Relaxed surfaces of Pd9Ge2Si2Te4 (Cm)

Miller indices refer to the conventional cell with roughly a = 6.6 Å, b = 11.5 Å, c = 9.6 Å, beta = 104.4°. A slab's termination, or an adsorbate's site, needn't be the most stable one. Unless it was free, the lattice is the bulk crystal's, which may come from another functional.

A (001) slab (2 Ge, 9 Pd, 2 Si and 4 Te atoms), relaxed in RPBE:
17
Lattice="6.4971 0 0 3.2258 5.6397 0 0 0 21.3964" pbc="T T F"
Te 2.032 0.236 7.077
Te 8.509 3.994 7.077
Pd 4.074 0.015 8.795
Si 5.273 2.11 8.827
Pd 7.687 2.111 8.795
Pd 4.06 4.202 8.792
Ge 2.032 0.224 10.698
Pd 6.12 0.651 10.698
Pd 3.593 2.107 10.697
Pd 6.11 3.567 10.697
Ge 8.52 3.988 10.698
Pd 4.074 0.014 12.602
Si 5.273 2.11 12.568
Pd 7.688 2.111 12.602
Pd 4.06 4.201 12.599
Te 2.028 0.231 14.318
Te 8.515 3.994 14.318

A (001) slab with H added as an adsorbate (2 Ge, 1 H, 9 Pd, 2 Si and 4 Te atoms), relaxed in RPBE with the first 11 atoms held:
18
Lattice="6.4971 0 0 3.2258 5.6397 0 0 0 21.3964" pbc="T T F"
Te 2.032 0.236 5.827
Te 8.509 3.994 5.827
Pd 4.074 0.015 7.545
Pd 7.687 2.111 7.545
Pd 4.06 4.202 7.542
Si 5.273 2.11 7.577
Ge 2.032 0.224 9.448
Pd 6.12 0.651 9.448
Pd 3.593 2.107 9.447
Pd 6.11 3.567 9.447
Ge 8.52 3.988 9.448
Pd 1.255 2.107 11.295
Pd 4.027 4.263 11.291
Pd 7.268 5.597 11.294
Si 5.271 2.112 11.474
Te 2.033 0.231 13.033
H 5.266 2.121 12.987
Te 8.514 3.991 13.03

A (001) slab with H added as an adsorbate (2 Ge, 1 H, 9 Pd, 2 Si and 4 Te atoms), relaxed in RPBE with the first 11 atoms held:
18
Lattice="6.4971 0 0 3.2258 5.6397 0 0 0 21.3964" pbc="T T F"
Te 2.032 0.236 5.827
Te 8.509 3.994 5.827
Pd 4.074 0.015 7.545
Pd 7.687 2.111 7.545
Pd 4.06 4.202 7.542
Si 5.273 2.11 7.577
Ge 2.032 0.224 9.448
Pd 6.12 0.651 9.448
Pd 3.593 2.107 9.447
Pd 6.11 3.567 9.447
Ge 8.52 3.988 9.448
Pd 1.193 2.075 11.298
Si 5.305 2.105 11.317
Pd 4.1 4.211 11.355
Pd 7.353 5.627 11.415
Te 8.575 3.858 13.063
Te 5.422 5.573 13.313
H 5.998 4.161 14.108

A (001) slab with S added as an adsorbate (2 Ge, 9 Pd, 1 S, 2 Si and 4 Te atoms), relaxed in RPBE with the first 11 atoms held:
18
Lattice="6.4971 0 0 3.2258 5.6397 0 0 0 21.3964" pbc="T T F"
Te 2.032 0.236 5.827
Te 8.509 3.994 5.827
Pd 4.074 0.015 7.545
Pd 7.687 2.111 7.545
Pd 4.06 4.202 7.542
Si 5.273 2.11 7.577
Ge 2.032 0.224 9.448
Pd 6.12 0.651 9.448
Pd 3.593 2.107 9.447
Pd 6.11 3.567 9.447
Ge 8.52 3.988 9.448
Pd 4.039 0.018 11.282
Pd 4.023 4.202 11.282
Si 5.288 2.112 11.384
Pd 1.435 2.113 11.473
Te 8.592 4.256 13.1
Te 5.335 5.616 13.1
S 6.28 2.116 13.302

A (001) slab with S added as an adsorbate (2 Ge, 9 Pd, 1 S, 2 Si and 4 Te atoms), relaxed in RPBE with the first 11 atoms held:
18
Lattice="6.4971 0 0 3.2258 5.6397 0 0 0 21.3964" pbc="T T F"
Te 2.032 0.236 5.827
Te 8.509 3.994 5.827
Pd 4.074 0.015 7.545
Pd 7.687 2.111 7.545
Pd 4.06 4.202 7.542
Si 5.273 2.11 7.577
Ge 2.032 0.224 9.448
Pd 6.12 0.651 9.448
Pd 3.593 2.107 9.447
Pd 6.11 3.567 9.447
Ge 8.52 3.988 9.448
Pd 1.268 2.119 11.296
Pd 4.029 4.277 11.292
Pd 7.261 5.58 11.288
Si 5.262 2.105 11.504
Te 2.038 0.242 13.03
Te 8.525 4.002 13.03
S 5.317 2.143 13.592
